Relaxed crystal structures

ZnSn2Sb2 (P63/mmc), relaxed in r2SCAN+rVV10:
{"group": "P6_3/mmc", "cell": {"a": 4.292, "c": 18.333}, "sites": [["Zn", "2a", 0, 0, 0], ["Sn", "4f", "1/3", "2/3", 0.1701], ["Sb", "4f", "1/3", "2/3", 0.5878]]}

ZnSn2Sb2 (P3m1), relaxed in r2SCAN+rVV10:
{"group": "P3m1", "cell": {"a": 4.23, "c": 9.392}, "sites": [["Zn", "1a", 0, 0, 0], ["Sb", "1a", 0, 0, 0.2786], ["Sn", "1b", "1/3", "2/3", 0.4358], ["Sn", "1c", "2/3", "1/3", 0.6802], ["Sb", "1b", "1/3", "2/3", 0.874]]}

ZnSn2Sb2 (R-3m), relaxed in r2SCAN+rVV10:
{"group": "R-3m", "cell": {"a": 4.481, "c": 55.221}, "sites": [["Sn", "6c", 0, 0, 0.026], ["Sb", "6c", 0, 0, 0.3819], ["Zn", "6c", 0, 0, 0.4321], ["Sb", "6c", 0, 0, 0.7731], ["Sn", "6c", 0, 0, 0.8238]]}

ZnSn2Sb2 (C2), relaxed in r2SCAN+rVV10:
{"group": "C2", "cell": {"a": 14.153, "b": 19.009, "c": 10.004, "beta": 134.86}, "sites": [["Zn", "2a", 0, 0, 0], ["Zn", "2a", 0, 0.3356, 0], ["Sn", "2a", 0, 0.6709, 0], ["Sn", "4c", 0.091, 0.1664, 0.7925], ["Sn", "4c", 0.0988, 0.4961, 0.7945], ["Sn", "4c", 0.107, 0.8302, 0.8121], ["Zn", "4c", 0.3052, 0.1659, 0.4031], ["Sn", "4c", 0.2966, 0.4992, 0.4068], ["Zn", "4c", 0.2973, 0.8314, 0.3945], ["Sb", "4c", 0.1935, 0.9156, 0.1126], ["Sb", "4c", 0.1906, 0.2486, 0.1066], ["Sn", "4c", 0.2008, 0.5827, 0.1004], ["Sb", "4c", 0.1102, 0.0837, 0.2886], ["Sb", "4c", 0.0997, 0.405, 0.3039], ["Sb", "4c", 0.1145, 0.7504, 0.3222], ["Sn", "2b", 0, 0.9146, 0.5], ["Sb", "2b", 0, 0.2589, 0.5], ["Sb", "2b", 0, 0.5893, 0.5]]}

ZnSn2Sb2 (C2), relaxed in r2SCAN+rVV10:
{"group": "C2", "cell": {"a": 12.686, "b": 12.668, "c": 16.146, "beta": 101.37}, "sites": [["Sb", "2a", 0, 0.9835, 0], ["Sb", "2a", 0, 0.487, 0], ["Sb", "4c", 0.2498, 0.262, 0.0011], ["Zn", "4c", 0.8998, 0.8719, 0.0997], ["Zn", "4c", 0.8996, 0.3755, 0.0981], ["Sn", "4c", 0.1494, 0.1222, 0.0985], ["Sn", "4c", 0.1498, 0.6252, 0.0984], ["Sb", "4c", 0.2976, 0.9831, 0.1986], ["Sb", "4c", 0.314, 0.501, 0.1961], ["Sb", "4c", 0.0336, 0.2468, 0.1956], ["Sb", "4c", 0.0522, 0.7637, 0.1991], ["Zn", "4c", 0.201, 0.8737, 0.3036], ["Zn", "4c", 0.9499, 0.124, 0.2998], ["Sn", "4c", 0.4484, 0.1234, 0.2933], ["Sn", "4c", 0.1972, 0.3737, 0.2892], ["Sb", "4c", 0.0955, -0.0003, 0.388], ["Sb", "4c", 0.8485, 0.2477, 0.3881], ["Sn", "4c", 0.3475, 0.2501, 0.397], ["Sn", "4c", 0.101, 0.497, 0.3972], ["Sn", "4c", 0.2437, 0.1237, 0.5], ["Sn", "2b", 0, 0.8795, 0.5], ["Sn", "2b", 0, 0.3678, 0.5]]}

ZnSn2Sb2 (C2), relaxed in r2SCAN+rVV10:
{"group": "C2", "cell": {"a": 12.682, "b": 12.668, "c": 31.683, "beta": 89.99}, "sites": [["Sb", "2a", 0, 0.986, 0], ["Sb", "2a", 0, 0.486, 0], ["Sb", "4c", 0.2499, 0.2619, -0.0003], ["Zn", "4c", 0.8747, 0.8737, 0.0491], ["Zn", "4c", 0.8753, 0.3743, 0.0495], ["Sn", "4c", 0.1251, 0.1243, 0.0491], ["Sn", "4c", 0.1249, 0.6237, 0.0494], ["Sb", "4c", 0.2629, -0.0005, 0.0985], ["Sb", "4c", 0.2629, 0.4984, 0.0986], ["Sb", "4c", 0.9875, 0.2491, 0.0986], ["Sb", "4c", 0.9868, 0.7489, 0.0985], ["Zn", "4c", 0.8752, 0.1237, 0.1476], ["Zn", "4c", 0.8748, 0.6243, 0.148], ["Sn", "4c", 0.1253, 0.3737, 0.1482], ["Sn", "4c", 0.1248, 0.8742, 0.1476], ["Sb", "4c", 0.0005, 0.0126, 0.1971], ["Sb", "4c", -0.0007, 0.5116, 0.1971], ["Sb", "4c", 0.2507, 0.2363, 0.1976], ["Sb", "4c", 0.2495, 0.7354, 0.1966], ["Zn", "4c", 0.1257, 0.1252, 0.2468], ["Zn", "4c", 0.1243, 0.6228, 0.2461], ["Sn", "4c", 0.8758, 0.8748, 0.2467], ["Sn", "4c", 0.8742, 0.3731, 0.2461], ["Sb", "4c", 0.2355, -0.0033, 0.2957], ["Sb", "4c", 0.2518, 0.5147, 0.2958], ["Sb", "4c", -0.0028, 0.2342, 0.2959], ["Sb", "4c", 0.0155, 0.7502, 0.2956], ["Zn", "4c", 0.1258, 0.8731, 0.3477], ["Zn", "4c", 0.8742, 0.1248, 0.348], ["Sn", "4c", 0.3757, 0.1233, 0.3428], ["Sn", "4c", 0.1242, 0.3748, 0.3427], ["Sb", "4c", 0.0004, -0.0009, 0.39], ["Sb", "4c", 0.7497, 0.2488, 0.3918], ["Sn", "4c", 0.2501, 0.2492, 0.3949], ["Sn", "4c", -0.0002, 0.499, 0.3965], ["Sn", "4c", 0.1219, 0.1209, 0.446], ["Sn", "4c", 0.1281, 0.6271, 0.4481], ["Sn", "4c", 0.8784, 0.8774, 0.446], ["Sn", "4c", 0.8717, 0.3707, 0.4481], ["Sn", "4c", 0.2466, -0.0009, 0.5], ["Sn", "2b", 0, 0.2456, 0.5], ["Sn", "2b", 0, 0.7523, 0.5]]}

ZnSn2Sb2 (Cmc21), relaxed in r2SCAN+rVV10:
{"group": "Cmc2_1", "cell": {"a": 4.481, "b": 38.526, "c": 7.366}, "sites": [["Sn", "4a", 0, 0.0324, 0], ["Sb", "4a", 0, 0.0372, 0.3852], ["Zn", "4a", 0, 0.6324, 0.0021], ["Zn", "4a", 0, 0.5649, 0.5013], ["Sb", "4a", 0, 0.6284, 0.3615], ["Sb", "4a", 0, 0.569, 0.8611], ["Sb", "4a", 0, 0.16, 0.8857], ["Sn", "4a", 0, 0.1647, 0.5029], ["Sn", "4a", 0, 0.2302, 0.9876], ["Sn", "4a", 0, 0.2332, 0.3681]]}

ZnSn2Sb2 (F222), relaxed in r2SCAN+rVV10:
{"group": "F222", "cell": {"a": 18.941, "b": 31.748, "c": 6.348}, "sites": [["Sn", "4a", 0, 0, 0], ["Zn", "8e", 0.3338, 0, 0], ["Zn", "8f", 0, 0.1991, 0], ["Zn", "8f", 0, 0.4013, 0], ["Sn", "16k", 0.165, 0.0982, -0.0114], ["Sn", "16k", 0.1623, 0.1995, 0.4979], ["Sb", "16k", 0.0832, 0.0495, 0.2739], ["Sb", "16k", 0.0723, 0.149, 0.7483], ["Sb", "8j", 0.0712, 0.25, 0.25], ["Sb", "8i", 0.25, 0.5431, 0.25], ["Sn", "8i", 0.25, 0.1484, 0.25], ["Sn", "4d", 0.25, 0.25, 0.75]]}

ZnSn2Sb2 (P222), relaxed in r2SCAN+rVV10:
{"group": "P222", "cell": {"a": 12.681, "b": 31.644, "c": 6.342}, "sites": [["Sn", "1a", 0, 0, 0], ["Zn", "2n", 0, 0.0997, 0.5], ["Zn", "2m", 0, 0.1996, 0], ["Sn", "2n", 0, 0.299, 0.5], ["Zn", "2m", 0, 0.3986, 0], ["Zn", "1g", 0, 0.5, 0.5], ["Zn", "2j", 0.2468, 0, 0.5], ["Sn", "4u", 0.2464, 0.0986, -0.0107], ["Sn", "4u", 0.2466, 0.2005, 0.5103], ["Zn", "4u", 0.2472, 0.2992, -0.0009], ["Sn", "4u", 0.2451, 0.3976, 0.4863], ["Sn", "2k", 0.2424, 0.5, 0], ["Zn", "1b", 0.5, 0, 0], ["Sn", "2p", 0.5, 0.097, 0.5], ["Sn", "2o", 0.5, 0.2021, 0], ["Zn", "2p", 0.5, 0.2992, 0.5], ["Sn", "2o", 0.5, 0.3964, 0], ["Sn", "1h", 0.5, 0.5, 0.5], ["Sb", "4u", 0.1238, 0.0499, 0.274], ["Sb", "4u", 0.1086, 0.1496, 0.7499], ["Sb", "4u", 0.124, 0.2493, 0.2256], ["Sb", "4u", 0.1237, 0.349, 0.7734], ["Sb", "4u", 0.1072, 0.4493, 0.2482], ["Sb", "4u", 0.3733, 0.043, 0.7488], ["Sn", "4u", 0.3728, 0.1495, 0.2499], ["Sb", "4u", 0.3736, 0.2561, 0.7509], ["Sb", "4u", 0.3735, 0.3422, 0.2481], ["Sn", "4u", 0.3711, 0.4481, 0.7485]]}

ZnSn2Sb2 (I41/amd), relaxed in HSE06+D3:
{"group": "I4_1/amd", "origin": 1, "cell": {"a": 4.466, "c": 30.953}, "sites": [["Zn", "4a", 0, 0, 0], ["Sb", "8e", 0, 0, 0.206], ["Sn", "8e", 0, 0, 0.4014]]}

ZnSn2Sb2 (C2), relaxed in HSE06+D3:
{"group": "C2", "cell": {"a": 14, "b": 18.811, "c": 9.897, "beta": 134.86}, "sites": [["Zn", "2a", 0, 0, 0], ["Zn", "2a", 0, 0.3362, 0], ["Sn", "2a", 0, 0.6708, 0], ["Sn", "4c", 0.0914, 0.1659, 0.7925], ["Sn", "4c", 0.0983, 0.4958, 0.7947], ["Sn", "4c", 0.108, 0.8299, 0.8128], ["Zn", "4c", 0.306, 0.1658, 0.4037], ["Sn", "4c", 0.2974, 0.4991, 0.4073], ["Zn", "4c", 0.2968, 0.8309, 0.3931], ["Sb", "4c", 0.194, 0.9156, 0.1112], ["Sb", "4c", 0.1901, 0.2483, 0.105], ["Sn", "4c", 0.2005, 0.5824, 0.1003], ["Sb", "4c", 0.1099, 0.0838, 0.2896], ["Sb", "4c", 0.1008, 0.4054, 0.3055], ["Sb", "4c", 0.1124, 0.7503, 0.32], ["Sn", "2b", 0, 0.914, 0.5], ["Sb", "2b", 0, 0.2578, 0.5], ["Sb", "2b", 0, 0.5879, 0.5]]}
